Relaxed structures: amorphous Si57Al26Sr17 oxynitride with 8% N

A learned potential made each cell by melting and quenching, and set its density. DFT then relaxed only the atoms.

A cell of the glass (Al8N4O45Si17Sr5), relaxed in r2SCAN:
79
Lattice="10.3613 0 0 0 10.3613 0 0 0 10.3613" pbc="T T T"
O 4.451 6.939 0.238
O 6.84 2.629 0.286
Si 5.223 2.877 0.405
O 3.472 9.458 0.532
Si 4.725 8.398 0.777
O 0.19 4.94 0.858
O 0.094 0.321 0.993
Si 3.197 0.662 1.015
O 4.599 1.48 1.039
Al 8.884 5.633 1.192
O 7.796 0.132 1.259
N 4.922 4.324 1.299
Si 9.199 0.543 2.016
O 7.616 4.731 2.049
Sr 0.856 8.567 2.194
O 4.895 8.42 2.408
O 2.496 0.605 2.457
O 9.3 6.784 2.491
O 9.104 2.091 2.611
Si 5.994 4.652 2.601
Sr 1.139 2.867 2.776
Al 8.196 3.48 3.241
O 9.487 9.876 3.202
O 5.664 6.075 3.364
N 6.433 3.395 3.708
Si 4.841 7.424 3.743
O 9.492 4.531 3.913
O 3.245 6.982 3.938
Si 9.615 6.16 3.97
O 0.799 6.667 4.246
O 2.249 4.514 4.441
Sr 3.772 0.081 4.516
O 4.001 2.504 4.578
Si 2.208 6.077 4.817
Si 5.609 2.619 4.996
O 5.179 8.362 4.985
O 8.797 6.915 5.146
Sr 7.977 10.045 5.097
O 6.004 1.061 5.211
O 1.353 2.062 5.288
Al 2.684 3.169 5.491
O 5.704 3.535 6.336
O 1.707 10.04 6.272
O 9.568 0.805 6.361
Si 0.747 1.041 6.44
O 2.379 6.142 6.43
Si 8.484 7.209 6.728
O 7.481 8.418 6.83
O 3.117 3.256 7.159
O 7.971 5.812 7.355
Sr 5.38 9.015 7.549
O 9.844 7.683 7.564
Al 4.704 3.962 7.65
Al 2.277 9.603 7.881
O 1.209 1.571 8.01
Si 2.965 6.39 7.956
O 3.053 8.022 8.013
O 3.61 0.381 8.12
O 4.483 5.711 8.069
O 7.807 3.482 8.433
Al 3.007 2.024 8.547
O 10.138 4.939 8.608
Si 8.492 4.955 8.623
O 7.207 0.688 9.043
Si 10.001 8.353 9.024
O 0.758 9.577 8.965
N 4.387 3.251 9.329
Si 7.849 2.195 9.437
N 2.322 5.601 9.355
Al 0.491 0.98 9.683
O 8.628 8.913 9.669
O 9.389 1.947 9.762
Si 0.701 5.595 9.794
O 8.11 5.71 9.998
Al 4.08 5.239 10.142
O 0.241 7.227 10.052
Si 7.419 9.876 10.182
O 2.224 1.452 10.261
O 6.026 9.023 10.299

A cell of the glass (Al8N4O45Si17Sr5), relaxed in r2SCAN:
79
Lattice="10.3613 0 0 0 10.3613 0 0 0 10.3613" pbc="T T T"
O 8.203 4.442 0.19
Si 6.738 5.129 0.186
O 9.847 6.639 0.328
O 4.254 6.924 0.379
Si 9.529 10.351 0.382
Si 5.124 0.024 0.597
Al 9.899 4.892 0.59
O 6.305 1.09 0.872
Sr 2.029 2.265 1.237
Al 7.87 1.426 1.586
O 5.99 5.047 1.616
Al 4.37 5.839 1.735
O 2.85 4.946 1.768
Sr 7.85 7.917 1.81
O 4.636 9.719 1.96
N 8.936 10.254 2.034
N 0.282 4.215 2.218
O 8.383 2.678 2.688
O 0.392 1.499 3
Si 1.723 4.936 2.959
Si 9.907 2.986 3.171
O 4.654 6.631 3.237
O 3.473 1.29 3.298
O 9.115 6.737 3.323
Si 9.979 0.031 3.407
Si 4.29 10.193 3.494
O 0.311 8.929 3.638
O 2.245 3.599 3.826
O 4.919 3.451 3.907
N 1.619 6.453 3.859
Si 0.054 7.301 4.075
O 3.29 9.091 4.07
Si 3.571 2.707 4.169
Al 3.382 7.355 4.15
O 5.713 10.359 4.236
Sr 6.462 5.061 4.277
O 9.988 3.419 4.727
O 9.369 0.469 4.844
O 10.02 7.227 5.694
O 3.472 2.286 5.762
O 4.022 7.044 5.799
Al 6.279 0.087 5.907
O 6.816 6.967 6.054
O 6.159 1.841 6.195
Si 9.709 3.661 6.289
O 8.615 4.832 6.425
Si 9.232 0.606 6.464
Si 4.826 2.627 6.582
Al 8.528 6.626 6.552
Si 5.358 7.586 6.648
O 5.392 9.182 6.68
O 5.131 4.191 6.809
O 7.808 10.332 6.8
O 9.127 2.244 6.878
Sr 1.838 6.756 6.983
O 0.739 4.014 7.131
O 0.057 0.032 7.348
O 4.597 1.938 8.093
Al 4.663 5.109 8.239
N 5.004 6.931 8.189
O 8.893 6.98 8.201
O 2.709 10.237 8.218
O 2.875 4.839 8.352
Si 1.598 3.849 8.544
Sr 7.245 2.359 8.629
Al 1.066 9.857 8.644
Si 3.346 1.205 8.79
O 0.817 8.112 8.815
O 2.172 2.352 8.934
O 5.818 4.405 9.411
Si 9.726 7.61 9.397
Si 5.347 7.518 9.735
O 0.638 4.172 9.776
O 8.98 8.975 10.021
O 5.576 9.147 9.98
O 6.79 6.778 10.235
O 0.717 0.158 10.298
O 3.874 0.909 10.327
O 8.732 1.362 10.339

A cell of the glass (Al8N4O45Si17Sr5), relaxed in r2SCAN:
79
Lattice="10.3613 0 0 0 10.3613 0 0 0 10.3613" pbc="T T T"
Sr 5.66 4.559 0.004
O 4.716 8.58 0.36
Sr 9.309 1.63 0.618
O 10.339 5.247 0.622
Sr 3.223 1.822 0.85
Si 8.729 5.445 0.915
O 0.144 9.554 1.02
N 7.917 4.006 1.256
O 3.692 4.455 1.615
O 2.767 9.883 1.857
O 8.498 6.668 1.96
Al 4.33 9.156 1.985
Sr 2.096 6.408 2.432
Al 1.147 9.939 2.411
O 5.354 0.168 2.456
O 1.001 1.352 2.654
O 7.59 1.72 2.69
Si 7.412 3.388 2.732
O 7.66 9.398 2.816
O 5.785 3.593 2.959
O 4.133 7.728 2.977
Si 4.208 4.043 3.092
Si 6.779 0.341 3.184
Al 7.86 7.711 3.174
O 3.187 2.76 3.477
O 0.648 8.751 3.642
Si 1.653 2.27 3.838
O 0.712 3.623 3.882
O 8.357 4.046 3.922
O 4.043 5.284 4.11
O 6.62 6.9 4.19
Al 4.856 6.866 4.292
O 8.77 7.738 4.73
O 6.629 0.514 4.818
Si 9.721 3.891 4.802
Si 10.114 8.687 5.004
N 1.545 1.37 5.3
O 9.633 10.199 5.389
O 4.19 0.946 5.536
O 9.462 2.512 5.626
O 10.094 5.203 5.664
O 5.908 2.904 5.755
Al 7.548 6.764 5.781
Si 5.71 1.306 5.881
O 4.718 7.629 5.85
Si 10.315 1.187 5.981
O 2.64 9.274 6.033
Si 2.784 0.527 6.164
O 0.374 7.91 6.232
O 6.86 5.282 6.345
Al 0.735 6.295 6.666
Si 3.424 8.007 6.746
Si 6.012 4.063 6.887
N 2.552 6.511 7.01
O 4.499 4.438 7.392
O 5.996 0.911 7.452
O 7.945 7.397 7.457
O 0.035 1.093 7.586
O 2.655 1.012 7.715
Si 3.369 5.418 8.067
O 6.763 3.357 8.187
O 3.952 8.601 8.171
O 10.237 6.044 8.264
Si 1.291 0.839 8.603
Si 8.881 6.897 8.684
Si 6.351 1.866 8.818
O 2.184 4.656 8.889
Sr 6.35 9.141 8.916
O 1.255 9.623 8.986
O 4.224 6.214 9.233
O 7.479 0.979 9.523
O 9.47 8.173 9.496
Al 1.042 5.733 9.666
Al 3.517 7.798 9.699
O 5.118 2.198 9.786
O 8.058 6.001 9.792
O 1.184 1.737 9.902
Si 0.589 8.656 10.1
N 1.744 7.373 10.284

A cell of the glass (Al8N4O47Si18Sr5), relaxed in r2SCAN:
82
Lattice="10.4936 0 0 0 10.4936 0 0 0 10.4936" pbc="T T T"
O 3.283 6.268 0.226
Si 9.474 6.499 0.168
Al 4.545 0.635 0.269
Si 1.548 9.571 0.252
Si 7.844 1.092 0.392
O 6.275 1.575 0.514
O 0.571 3.227 0.483
O 8.978 5.016 0.605
Al 5.327 3.185 0.7
O 2.967 10.176 0.678
O 0.534 6.524 0.804
O 8.548 2.459 0.903
O 8.699 7.735 0.861
O 3.905 2.22 0.972
Si 9.665 3.613 1.12
O 8.251 10.472 1.566
O 0.699 9.139 1.734
Al 9.238 9.014 1.939
Sr 1.873 1.906 2.015
Sr 5.888 8.356 2.105
O 6.043 3.732 2.199
O 9.718 3.559 2.786
O 5.137 0.193 2.876
O 3.234 7.442 3.219
Al 1.854 8.632 3.255
Sr 7.223 1.575 3.466
O 5.546 6.086 3.501
O 8.553 8.611 3.495
O 2.514 10.233 3.462
Si 5.496 4.378 3.557
N 3.782 4.511 3.823
Si 3.934 0.358 3.951
O 1.401 3.343 4.116
Si 3.946 6.231 4.059
Si 10.365 3.927 4.235
O 3.537 1.916 4.312
O 10.201 5.483 4.541
O 0.9 8.184 4.617
O 6.278 3.489 4.685
Si 2.912 3.388 4.828
Al 7.864 8.618 5.071
O 4.379 9.928 5.229
O 9.63 2.967 5.333
Al 10.424 6.973 5.374
O 6.225 8.027 5.386
O 7.167 10.246 5.509
O 3.73 6.45 5.674
Si 5.764 9.47 5.991
O 8.908 7.698 6.247
N 2.878 3.871 6.426
Al 6.179 3.167 6.482
O 5.276 1.677 6.733
Si 3.936 5.145 6.769
Sr 2.412 8.659 6.846
O 5.464 4.682 6.908
O 0.755 6.636 6.881
Si 9.354 2.96 6.965
O 7.783 2.977 7.139
O 2.803 0.5 7.267
O 10.119 4.289 7.579
N 5.173 9.55 7.632
Si 4.362 0.697 7.653
O 10.168 1.745 7.698
Si 8.915 8.051 7.951
O 9.932 9.295 7.954
Si 0.145 5.73 8.067
O 3.686 5.939 8.193
O 7.441 8.47 8.458
Sr 1.997 2.584 8.577
Al 9.861 0.353 8.74
N 9.474 6.699 8.909
Si 5.915 8.756 9.003
O 4.303 1.287 9.145
O 1.349 5.497 9.134
O 8.318 0.595 9.467
O 5.463 7.238 9.534
Si 4.494 5.927 9.612
O 1.758 8.209 9.811
O 0.646 0.183 9.991
O 5.163 4.556 10.096
Si 1.774 6.607 10.261
O 5.618 9.603 10.372

A cell of the glass (Al8N4O45Si17Sr5), relaxed in r2SCAN:
79
Lattice="10.3613 0 0 0 10.3613 0 0 0 10.3613" pbc="T T T"
O 0.749 0.097 0.016
O 3.126 6.979 0.004
O 0.247 2.759 0.209
O 2.944 2.508 0.263
O 6.835 9.963 0.466
N 6.469 4.089 0.743
O 8.344 6.096 0.71
O 5.766 6.716 0.66
Si 3.703 1.15 0.816
Si 7.943 0.642 0.886
Al 1.631 3.542 1.056
Si 2.231 6.774 1.328
O 1.478 5.313 1.423
Si 6.912 5.763 1.36
O 1.225 8.116 1.402
O 5.026 1.694 1.547
Al 1.344 9.878 1.56
Sr 5.034 8.855 1.72
O 7.525 1.922 1.8
O 9.051 10.22 1.808
Si 6.142 2.801 1.927
O 2.769 0.505 2.03
O 3.223 6.946 2.616
O 1.597 2.872 2.727
O 6.961 5.966 3.066
O 0.723 0.205 3.232
O 5.675 3.344 3.352
Si 9.475 10.257 3.373
Al 1.986 1.494 3.761
O 9.409 8.713 3.792
O 3.655 9.167 3.999
O 6.023 0.103 4.217
Al 2.943 7.568 4.198
O 8.585 0.892 4.267
Sr 0.745 4.428 4.36
O 9.208 6.258 4.466
O 3.749 1.362 4.625
O 1.251 7.309 4.65
O 3.147 4.242 4.719
Si 7.538 6.101 4.661
Al 4.725 3.021 4.82
Si 10.041 7.634 4.812
Si 4.52 10.238 4.859
Si 7.207 0.797 5.197
O 1.196 1.917 5.413
O 4.039 6.767 5.404
O 7.557 4.704 5.547
N 6.942 7.402 5.664
N 6.506 2.17 5.864
Si 3.7 5.181 5.931
N 5.02 4.254 6.304
O 9.585 8.149 6.275
O 4.735 9.487 6.29
O 7.602 10.022 6.307
Si 6.598 3.748 6.505
Al 5.226 7.72 6.455
Si 7.993 8.436 6.641
Si 1.29 2.328 6.993
O 0.634 3.881 7.037
O 2.541 5.59 7.014
O 2.797 2.36 7.562
Si 1.348 5.073 8.008
O 0.343 1.534 8.121
O 4.998 7.447 8.149
O 7.027 3.965 8.189
O 7.81 8.37 8.217
O 0.198 6.042 8.534
Sr 5.827 10.237 8.565
Al 3.439 3.204 8.977
O 5.137 2.413 9.158
O 4.631 4.797 9.22
O 2.042 4.31 9.25
Si 5.909 3.799 9.448
Sr 9.09 4.387 9.575
Al 4.616 6.557 9.588
Si 0.022 1.378 9.725
Sr 9.522 7.948 9.833
O 8.744 1.152 9.881
O 4.01 10.274 10.24

A cell of the glass (Al8N4O45Si17Sr5), relaxed in r2SCAN:
79
Lattice="10.3613 0 0 0 10.3613 0 0 0 10.3613" pbc="T T T"
O 5.742 2.872 0.505
Sr 4.374 0.832 0.797
O 1.576 5.497 0.939
Sr 4.196 4.638 1.062
Si 10.21 8.87 1.084
O 1.422 9.119 1.195
Al 7.281 2.645 1.284
O 9.99 7.222 1.495
Sr 7.652 6.346 1.559
O 3.08 2.575 1.728
O 7.028 1.018 1.914
O 5.297 6.682 1.903
Si 0.752 6.243 2.158
O 3.928 9.019 2.153
N 9.327 9.708 2.247
O 6.673 8.833 2.282
O 7.973 3.82 2.554
Si 5.195 8.106 2.606
Si 7.716 10.093 2.552
Al 2.254 8.753 2.684
O 10.266 5.121 3.017
O 1.809 7.039 3.061
Si 3.209 2.515 3.306
Si 8.95 4.338 3.746
O 4.21 1.324 3.787
O 3.698 3.997 3.864
O 1.457 9.791 3.879
Al 9.953 9.811 4.09
O 1.849 2.29 4.163
O 5.053 8.052 4.208
O 7.995 10.358 4.178
O 8.267 5.546 4.62
O 9.641 3.415 4.844
Al 1.638 0.789 5.035
O 9.669 8.336 4.99
Sr 1.432 4.569 5.088
O 5.776 5.315 5.086
O 10.274 0.787 5.369
Al 4.565 4.165 5.4
Al 4.519 1.079 5.509
Si 5.674 8.517 5.62
Si 7.428 0.391 5.695
Si 7.088 5.946 5.694
N 5.836 10.212 5.788
N 7.157 7.646 5.861
O 7.773 1.899 6.037
O 2.959 0.394 6.175
Al 9.593 2.287 6.248
O 4.908 2.648 6.188
Si 8.701 8.345 6.266
O 3.375 4.984 6.473
O 4.516 7.995 6.632
O 8.301 9.85 6.736
O 1.084 2.701 6.892
O 7.182 5.4 7.267
O 9.469 7.696 7.539
O 9.033 2.997 7.849
Al 2.698 10.294 7.914
O 1.282 9.278 8.048
Si 3.47 5.24 8.053
Sr 6.588 2.779 8.19
Si 4.446 7.967 8.238
Si 1.731 2.695 8.4
O 2.876 1.56 8.629
O 5 4.848 8.554
O 3.368 6.785 8.559
Si 0.201 8.234 8.626
Si 6.392 5.832 8.656
O 5.885 7.387 8.77
O 4.019 9.425 8.77
N 2.223 4.373 8.871
O 0.862 6.834 9.145
Si 9.544 3.095 9.377
O 0.585 2.284 9.482
Si 1.044 5.355 9.736
O 9.967 4.631 9.786
O 7.149 5.33 9.922
O 9.736 8.899 9.887
O 8.407 2.525 10.323
